Relaxed structures from a DFT study of an adlayer of N(CH3)3 on Pt(111)

They can include metastable forms and reference structures, such as a clean host or a free molecule. Learned potentials proposed many of the starting structures, and made any amorphous part.

A slab (C9H27N3Pt76), relaxed in rev-vdW-DF2 with the first 38 atoms held:
115
Lattice="12.1874 0 0 -6.0937 10.5546 0 0 0 25" pbc="T T F"
Pt 0 0 6
Pt 4.811 0.555 6
Pt 9.622 1.111 6
Pt 2.245 1.667 6
Pt 7.056 2.222 6
Pt -0.321 2.777 6
Pt 4.49 3.333 6
Pt 9.301 3.889 6
Pt 1.924 4.444 6
Pt 6.735 5 6
Pt -0.641 5.555 6
Pt 4.169 6.111 6
Pt -3.207 6.666 6
Pt 1.604 7.222 6
Pt 6.414 7.777 6
Pt -0.962 8.333 6
Pt 3.849 8.888 6
Pt -3.528 9.444 6
Pt 1.283 9.999 6
Pt 3.207 0.37 8.283
Pt 8.018 0.926 8.283
Pt 0.641 1.481 8.283
Pt 5.452 2.037 8.283
Pt 10.263 2.592 8.283
Pt 2.886 3.148 8.283
Pt 7.697 3.703 8.283
Pt 0.321 4.259 8.283
Pt 5.132 4.814 8.283
Pt -2.245 5.37 8.283
Pt 2.566 5.925 8.283
Pt 7.377 6.481 8.283
Pt 0 7.036 8.283
Pt 4.811 7.592 8.283
Pt -2.566 8.147 8.283
Pt 2.245 8.703 8.283
Pt -5.132 9.258 8.283
Pt -0.321 9.814 8.283
Pt 4.49 10.369 8.283
Pt 6.419 0.746 10.516
Pt 11.229 1.293 10.538
Pt 8.663 2.399 10.526
Pt 6.107 3.516 10.525
Pt -1.273 4.064 10.53
Pt 3.53 4.63 10.523
Pt 0.959 5.738 10.51
Pt 5.782 6.292 10.531
Pt 0.636 8.513 10.522
Pt -1.927 9.628 10.531
Pt 1.616 0.196 10.569
Pt 3.832 1.853 10.568
Pt 1.294 2.938 10.581
Pt 8.353 5.199 10.574
Pt -1.625 6.844 10.58
Pt 3.214 7.422 10.569
Pt -4.157 7.949 10.573
Pt 5.439 9.065 10.571
Pt 2.909 10.166 10.575
Pt 0.009 0.005 12.803
Pt 4.844 0.561 12.802
Pt 9.63 1.129 12.839
Pt 7.075 2.23 12.842
Pt -0.323 2.778 12.847
Pt 4.529 3.351 12.811
Pt 9.319 3.863 12.81
Pt 1.927 4.48 12.802
Pt 6.735 4.992 12.829
Pt -0.616 5.54 12.821
Pt 4.186 6.095 12.806
Pt 1.579 7.212 12.815
Pt 6.408 7.778 12.819
Pt -0.952 8.358 12.817
Pt -3.52 9.454 12.831
Pt 1.267 10.017 12.792
Pt 2.286 1.707 13.008
Pt -3.187 6.647 13.004
Pt 3.805 8.885 13.006
N 2.415 1.815 15.29
N -3.142 6.573 15.285
N 3.636 8.829 15.293
H 4.486 1.386 15.396
H 3.556 3.597 15.371
H 1.783 3.834 15.389
H 9.464 4.498 15.386
H 7.73 4.919 15.431
H -1.054 6.251 15.41
H 2.797 6.893 15.404
H 4.58 6.937 15.439
H -1.55 7.964 15.421
H 1.523 8.924 15.366
H 2.352 10.509 15.418
H 10.824 0.056 15.512
H 1.021 0.262 15.51
H 0.316 1.902 15.494
H 7.049 7.215 15.467
H -3.927 8.524 15.458
H 5.71 9.117 15.494
H -2.677 10.514 15.45
C 3.54 0.994 15.795
C 2.606 3.206 15.762
C 8.729 5.213 15.783
C -1.805 6.959 15.791
C 3.668 7.437 15.794
C -4.144 7.512 15.828
C 2.387 9.469 15.77
C 1.156 1.293 15.857
C 4.78 9.57 15.858
H 3.552 1.029 16.903
H 2.619 3.215 16.87
H 8.759 5.214 16.89
H -1.814 6.948 16.899
H 3.645 7.445 16.903
H -4.116 7.491 16.936
H 2.366 9.444 16.877
H 1.203 1.323 16.964
H 4.742 9.535 16.966

A slab (C12H36N4Pt76), relaxed in rev-vdW-DF2 with the first 38 atoms held:
128
Lattice="12.1874 0 0 -6.0937 10.5546 0 0 0 25" pbc="T T F"
Pt 0 0 6
Pt 4.811 0.555 6
Pt 9.622 1.111 6
Pt 2.245 1.667 6
Pt 7.056 2.222 6
Pt -0.321 2.777 6
Pt 4.49 3.333 6
Pt 9.301 3.889 6
Pt 1.924 4.444 6
Pt 6.735 5 6
Pt -0.641 5.555 6
Pt 4.169 6.111 6
Pt -3.207 6.666 6
Pt 1.604 7.222 6
Pt 6.414 7.777 6
Pt -0.962 8.333 6
Pt 3.849 8.888 6
Pt -3.528 9.444 6
Pt 1.283 9.999 6
Pt 3.207 0.37 8.283
Pt 8.018 0.926 8.283
Pt 0.641 1.481 8.283
Pt 5.452 2.037 8.283
Pt 10.263 2.592 8.283
Pt 2.886 3.148 8.283
Pt 7.697 3.703 8.283
Pt 0.321 4.259 8.283
Pt 5.132 4.814 8.283
Pt -2.245 5.37 8.283
Pt 2.566 5.925 8.283
Pt 7.377 6.481 8.283
Pt 0 7.036 8.283
Pt 4.811 7.592 8.283
Pt -2.566 8.147 8.283
Pt 2.245 8.703 8.283
Pt -5.132 9.258 8.283
Pt -0.321 9.814 8.283
Pt 4.49 10.369 8.283
Pt 8.663 2.392 10.514
Pt 1.286 2.959 10.528
Pt 8.335 5.174 10.517
Pt 5.772 6.3 10.518
Pt 3.199 7.407 10.515
Pt -4.161 7.956 10.518
Pt -1.913 9.631 10.513
Pt 1.604 0.186 10.554
Pt 6.43 0.723 10.574
Pt 11.248 1.265 10.571
Pt 3.866 1.875 10.568
Pt 6.073 3.516 10.565
Pt -1.274 4.069 10.551
Pt 3.527 4.621 10.554
Pt 0.933 5.733 10.572
Pt -1.59 6.827 10.565
Pt 0.649 8.531 10.571
Pt 5.466 9.088 10.563
Pt 2.869 10.176 10.574
Pt 4.801 0.57 12.818
Pt 9.649 1.12 12.815
Pt 2.256 1.684 12.818
Pt 7.062 2.235 12.815
Pt -0.301 2.768 12.819
Pt 9.278 3.866 12.779
Pt 1.916 4.439 12.821
Pt 6.752 5.023 12.818
Pt 4.173 6.152 12.782
Pt -3.226 6.665 12.818
Pt 1.606 7.202 12.814
Pt 6.434 7.758 12.821
Pt -0.963 8.332 12.815
Pt 3.863 8.883 12.817
Pt -3.486 9.427 12.781
Pt 4.507 3.385 12.995
Pt -0.686 5.542 12.996
Pt 1.29 10.001 12.994
Pt -6.048 10.521 12.994
H 2.361 0.353 15.336
H -1.515 3.337 15.335
H 9.29 4.463 15.329
H 3.008 5.196 15.336
H 4.673 5.834 15.326
H -4.014 9.147 15.329
N 1.287 9.998 15.308
H 9.285 0.314 15.415
H 5.673 0.656 15.411
H 7.952 1.474 15.44
N 4.519 3.727 15.372
N -0.995 5.38 15.37
H 1.089 7.913 15.417
H 2.76 8.489 15.447
H -0.757 9.476 15.446
N -5.761 10.334 15.37
H 6.517 4.386 15.454
H -2.564 6.781 15.456
H 5.999 8.274 15.457
H 0.497 1.863 15.562
H 6.305 2.629 15.58
H 2.633 2.828 15.568
H 0.726 4.194 15.564
H -0.936 7.476 15.573
H 4.583 9.335 15.576
H 11.03 1.234 15.687
H 4.005 1.709 15.695
C -1.897 4.278 15.749
C 4.014 5.06 15.749
H 1.01 5.941 15.691
C -4.355 10.105 15.749
C 8.281 0.496 15.813
C 1.748 8.693 15.816
C -0.074 10.252 15.814
C 5.891 3.593 15.89
C -1.562 6.636 15.888
C 5.624 9.214 15.89
C -0.116 1.046 15.966
C 3.647 2.706 15.972
C 0.326 5.133 15.969
H 8.295 0.486 16.923
H -1.962 4.212 16.857
H 3.992 5.151 16.857
H 1.728 8.687 16.926
H -4.266 10.081 16.857
H -0.071 10.276 16.923
H 5.89 3.671 16.998
H -1.625 6.599 16.996
H 5.69 9.178 16.997
H -0.022 1.009 17.072
H 3.633 2.809 17.078
H 0.244 5.07 17.075

A slab (C12H36N4Pt76), relaxed in rev-vdW-DF2 with the first 38 atoms held:
128
Lattice="12.1874 0 0 -6.0937 10.5546 0 0 0 25" pbc="T T F"
Pt 0 0 6
Pt 4.811 0.555 6
Pt 9.622 1.111 6
Pt 2.245 1.667 6
Pt 7.056 2.222 6
Pt -0.321 2.777 6
Pt 4.49 3.333 6
Pt 9.301 3.889 6
Pt 1.924 4.444 6
Pt 6.735 5 6
Pt -0.641 5.555 6
Pt 4.169 6.111 6
Pt -3.207 6.666 6
Pt 1.604 7.222 6
Pt 6.414 7.777 6
Pt -0.962 8.333 6
Pt 3.849 8.888 6
Pt -3.528 9.444 6
Pt 1.283 9.999 6
Pt 3.207 0.37 8.283
Pt 8.018 0.926 8.283
Pt 0.641 1.481 8.283
Pt 5.452 2.037 8.283
Pt 10.263 2.592 8.283
Pt 2.886 3.148 8.283
Pt 7.697 3.703 8.283
Pt 0.321 4.259 8.283
Pt 5.132 4.814 8.283
Pt -2.245 5.37 8.283
Pt 2.566 5.925 8.283
Pt 7.377 6.481 8.283
Pt 0 7.036 8.283
Pt 4.811 7.592 8.283
Pt -2.566 8.147 8.283
Pt 2.245 8.703 8.283
Pt -5.132 9.258 8.283
Pt -0.321 9.814 8.283
Pt 4.49 10.369 8.283
Pt 8.653 2.397 10.513
Pt 1.286 2.959 10.523
Pt -1.281 4.061 10.519
Pt 0.962 5.739 10.514
Pt 5.78 6.302 10.522
Pt 3.21 7.41 10.512
Pt -1.925 9.633 10.524
Pt 1.598 0.173 10.561
Pt 6.425 0.721 10.576
Pt 11.241 1.268 10.566
Pt 3.863 1.871 10.56
Pt 6.074 3.512 10.562
Pt 3.535 4.617 10.56
Pt 8.342 5.187 10.55
Pt -1.618 6.836 10.559
Pt -4.145 7.933 10.582
Pt 0.644 8.529 10.559
Pt 5.472 9.087 10.567
Pt 2.864 10.178 10.572
Pt 4.79 0.571 12.818
Pt 9.625 1.117 12.811
Pt 2.252 1.687 12.804
Pt 7.057 2.237 12.823
Pt -0.31 2.798 12.808
Pt 9.307 3.851 12.783
Pt 1.909 4.45 12.824
Pt 6.739 5.004 12.814
Pt -0.618 5.548 12.825
Pt 4.179 6.151 12.784
Pt 1.608 7.196 12.801
Pt 6.426 7.764 12.832
Pt -0.964 8.318 12.801
Pt 3.847 8.883 12.811
Pt -3.499 9.43 12.817
Pt 0.014 0.002 12.984
Pt 4.48 3.378 12.995
Pt -3.188 6.621 12.999
Pt 1.274 9.995 12.99
N 0.099 0.047 15.295
H 5.485 0.493 15.346
H 2.091 0.698 15.344
H 8.796 4.18 15.307
H 4.668 5.804 15.306
H -0.815 9.294 15.346
H -4.2 9.498 15.346
N 1.181 9.935 15.3
H 10.764 1.514 15.442
H 0.229 2.15 15.438
N 4.384 3.708 15.407
H 6.458 4.051 15.447
H -1.687 4.702 15.381
H 2.966 5.273 15.377
N -3.097 6.274 15.415
H 1.043 7.832 15.431
H 5.765 8.544 15.444
H 9.117 0.371 15.503
H 7.715 1.436 15.455
H 2.428 2.963 15.541
H 7.014 5.946 15.46
H -1.137 7.012 15.54
H 2.697 8.464 15.459
H 4.356 9.6 15.486
H 3.722 1.747 15.73
H -2.428 8.231 15.744
C 8.086 0.482 15.848
C -0.407 1.337 15.814
H 5.965 2.386 15.787
C -2.697 4.9 15.768
C 3.977 5.079 15.764
H 7.52 7.607 15.804
C 1.677 8.642 15.819
C 5.385 9.495 15.837
C -0.21 10.109 15.754
C -4.604 10.435 15.752
C 3.415 2.768 15.981
C 5.714 3.434 15.964
C 7.764 6.556 15.977
C -2.121 7.208 15.987
H -0.396 1.324 16.923
H -2.709 4.78 16.873
H 3.988 5.195 16.869
H 1.653 8.649 16.928
H 5.419 9.504 16.946
H -0.253 10.114 16.863
H -4.564 10.431 16.861
H 8.047 0.472 16.957
H 3.369 2.883 17.085
H 5.729 3.642 17.055
H 7.75 6.345 17.067
H -2.067 7.087 17.09

A slab (C12H36N4Pt76), relaxed in rev-vdW-DF2 with the first 38 atoms held:
128
Lattice="12.1874 0 0 -6.0937 10.5546 0 0 0 25" pbc="T T F"
Pt 0 0 6
Pt 4.811 0.555 6
Pt 9.622 1.111 6
Pt 2.245 1.667 6
Pt 7.056 2.222 6
Pt -0.321 2.777 6
Pt 4.49 3.333 6
Pt 9.301 3.889 6
Pt 1.924 4.444 6
Pt 6.735 5 6
Pt -0.641 5.555 6
Pt 4.169 6.111 6
Pt -3.207 6.666 6
Pt 1.604 7.222 6
Pt 6.414 7.777 6
Pt -0.962 8.333 6
Pt 3.849 8.888 6
Pt -3.528 9.444 6
Pt 1.283 9.999 6
Pt 3.207 0.37 8.283
Pt 8.018 0.926 8.283
Pt 0.641 1.481 8.283
Pt 5.452 2.037 8.283
Pt 10.263 2.592 8.283
Pt 2.886 3.148 8.283
Pt 7.697 3.703 8.283
Pt 0.321 4.259 8.283
Pt 5.132 4.814 8.283
Pt -2.245 5.37 8.283
Pt 2.566 5.925 8.283
Pt 7.377 6.481 8.283
Pt 0 7.036 8.283
Pt 4.811 7.592 8.283
Pt -2.566 8.147 8.283
Pt 2.245 8.703 8.283
Pt -5.132 9.258 8.283
Pt -0.321 9.814 8.283
Pt 4.49 10.369 8.283
Pt 6.403 0.73 10.521
Pt 6.095 3.511 10.494
Pt -1.273 4.061 10.517
Pt 3.532 4.627 10.503
Pt 8.352 5.189 10.509
Pt 0.96 5.737 10.508
Pt 5.785 6.316 10.541
Pt 3.213 7.424 10.511
Pt 1.615 0.201 10.608
Pt 11.208 1.271 10.591
Pt 3.828 1.829 10.56
Pt 8.676 2.388 10.553
Pt 1.289 2.931 10.55
Pt -1.601 6.865 10.561
Pt -4.189 7.974 10.588
Pt 0.623 8.519 10.55
Pt 5.483 9.063 10.594
Pt -1.924 9.593 10.598
Pt 2.9 10.198 10.567
Pt 4.824 0.552 12.826
Pt 7.032 2.228 12.777
Pt -0.316 2.783 12.818
Pt 4.51 3.358 12.783
Pt 9.304 3.92 12.799
Pt 1.931 4.47 12.77
Pt 6.746 4.973 12.765
Pt -0.627 5.524 12.802
Pt 4.16 6.098 12.781
Pt -3.208 6.661 12.821
Pt 1.634 7.216 12.777
Pt 3.846 8.892 12.83
Pt 1.287 10.002 12.814
Pt 0.003 0 12.886
Pt -3.526 9.444 12.887
Pt 9.6 1.145 13.002
Pt 2.264 1.708 13.007
Pt 6.401 7.736 13.009
Pt -0.934 8.298 12.999
H 7.521 2.436 15.323
H 4.329 3.064 15.348
H 2.323 4.266 15.307
H 6.337 5.151 15.31
H 1.139 6.992 15.325
H 7.37 0.662 15.408
N 9.352 1.378 15.356
N 2.425 2.158 15.381
H 0.748 3.45 15.427
H 9.68 3.462 15.381
H -1.02 5.967 15.375
H 7.91 5.968 15.444
H 4.328 6.355 15.357
N 6.232 7.258 15.403
N -0.692 8.051 15.354
H 1.291 8.766 15.407
H 4.346 1.294 15.464
H -1.041 2.466 15.502
H -2.487 6.963 15.496
H 4.312 8.124 15.487
H 10.933 0.023 15.622
H -2.272 9.406 15.615
H 3.216 9.856 15.628
H -0.648 10.127 15.632
H 2.213 0.105 15.73
H 0.693 1.021 15.697
H -4.225 8.396 15.723
C 7.944 1.523 15.773
C 3.832 2.197 15.812
C 10.104 2.551 15.832
C 1.787 3.426 15.778
C 6.869 5.987 15.791
C -1.445 6.877 15.828
C 4.824 7.218 15.829
C 0.715 7.906 15.772
H 6.44 9.308 15.769
C 9.901 0.16 15.967
C 1.736 1.041 16.037
C -1.243 9.268 15.965
C 6.92 8.37 16.065
H 7.886 1.584 16.88
H 3.888 2.275 16.919
H 10.054 2.611 16.939
H 1.821 3.533 16.883
H 6.832 5.869 16.895
H -1.395 6.816 16.935
H 4.763 7.131 16.935
H 0.773 7.847 16.879
H 9.87 0.231 17.075
H 1.776 1.149 17.142
H -1.217 9.194 17.073
H 6.886 8.255 17.169

A slab (C12H36N4Pt76), relaxed in rev-vdW-DF2 with the first 38 atoms held:
128
Lattice="12.1874 0 0 -6.0937 10.5546 0 0 0 25" pbc="T T F"
Pt 0 0 6
Pt 4.811 0.555 6
Pt 9.622 1.111 6
Pt 2.245 1.667 6
Pt 7.056 2.222 6
Pt -0.321 2.777 6
Pt 4.49 3.333 6
Pt 9.301 3.889 6
Pt 1.924 4.444 6
Pt 6.735 5 6
Pt -0.641 5.555 6
Pt 4.169 6.111 6
Pt -3.207 6.666 6
Pt 1.604 7.222 6
Pt 6.414 7.777 6
Pt -0.962 8.333 6
Pt 3.849 8.888 6
Pt -3.528 9.444 6
Pt 1.283 9.999 6
Pt 3.207 0.37 8.283
Pt 8.018 0.926 8.283
Pt 0.641 1.481 8.283
Pt 5.452 2.037 8.283
Pt 10.263 2.592 8.283
Pt 2.886 3.148 8.283
Pt 7.697 3.703 8.283
Pt 0.321 4.259 8.283
Pt 5.132 4.814 8.283
Pt -2.245 5.37 8.283
Pt 2.566 5.925 8.283
Pt 7.377 6.481 8.283
Pt 0 7.036 8.283
Pt 4.811 7.592 8.283
Pt -2.566 8.147 8.283
Pt 2.245 8.703 8.283
Pt -5.132 9.258 8.283
Pt -0.321 9.814 8.283
Pt 4.49 10.369 8.283
Pt 6.404 0.729 10.518
Pt 6.098 3.512 10.492
Pt -1.272 4.062 10.519
Pt 3.528 4.626 10.499
Pt 8.354 5.185 10.512
Pt 0.957 5.735 10.511
Pt 5.788 6.315 10.541
Pt 3.214 7.426 10.507
Pt 0.622 8.519 10.549
Pt 1.615 0.199 10.611
Pt 11.209 1.272 10.593
Pt 3.83 1.826 10.554
Pt 8.68 2.391 10.555
Pt 1.29 2.929 10.554
Pt -1.599 6.863 10.564
Pt -4.19 7.972 10.593
Pt 5.483 9.066 10.59
Pt -1.926 9.588 10.596
Pt 2.899 10.201 10.565
Pt 4.825 0.544 12.819
Pt 7.031 2.219 12.768
Pt -0.313 2.788 12.817
Pt 4.513 3.358 12.769
Pt 9.31 3.918 12.814
Pt 1.93 4.469 12.777
Pt 6.751 4.97 12.772
Pt -0.63 5.525 12.818
Pt 4.159 6.094 12.768
Pt -3.207 6.655 12.819
Pt 1.635 7.223 12.769
Pt 3.85 8.896 12.822
Pt 1.287 10.001 12.817
Pt 0.003 0.003 12.889
Pt -3.521 9.437 12.892
Pt 9.602 1.148 13.006
Pt 2.276 1.7 13.005
Pt 6.394 7.738 13.008
Pt -0.932 8.293 13.004
H 7.217 1.474 15.326
H 8.054 3.051 15.349
H 4.314 3.197 15.302
H 2.195 4.182 15.335
H 6.467 5.233 15.337
H 4.346 6.22 15.306
H 1.448 7.956 15.325
H 4.519 1.435 15.397
N 9.331 1.37 15.363
N 2.511 2.097 15.365
H 0.616 6.377 15.352
N 6.149 7.317 15.384
H 4.142 7.981 15.414
N -0.665 8.055 15.365
H -1.775 3.174 15.468
H 0.714 3.211 15.468
H -1.742 6.247 15.46
H 7.947 6.204 15.485
H 0.11 10.002 15.529
H 2.455 9.979 15.519
H -0.8 1.688 15.594
H -2.722 7.729 15.595
H 2.536 0.025 15.671
H 0.93 0.764 15.715
H -4.457 8.646 15.745
H 6.124 9.386 15.701
H -1.658 9.873 15.677
H 4.222 10.101 15.671
C 8.068 2.028 15.751
C 3.919 2.277 15.765
C 1.755 3.286 15.801
C 6.904 6.126 15.813
C 4.74 7.136 15.777
C 0.6 7.401 15.752
C 9.368 0.02 15.945
C 10.449 2.162 15.898
C -1.781 7.257 15.896
C 1.973 0.899 16.019
C 6.686 8.511 16.045
C -0.708 9.402 15.95
H 7.988 2.054 16.858
H 3.989 2.35 16.871
H 1.801 3.376 16.907
H 6.854 6.025 16.918
H 4.665 7.055 16.882
H 0.682 7.375 16.859
H 9.272 0.072 17.05
H 10.388 2.214 17.005
H -1.72 7.199 17.003
H 2.042 0.988 17.124
H 6.614 8.416 17.15
H -0.615 9.348 17.055
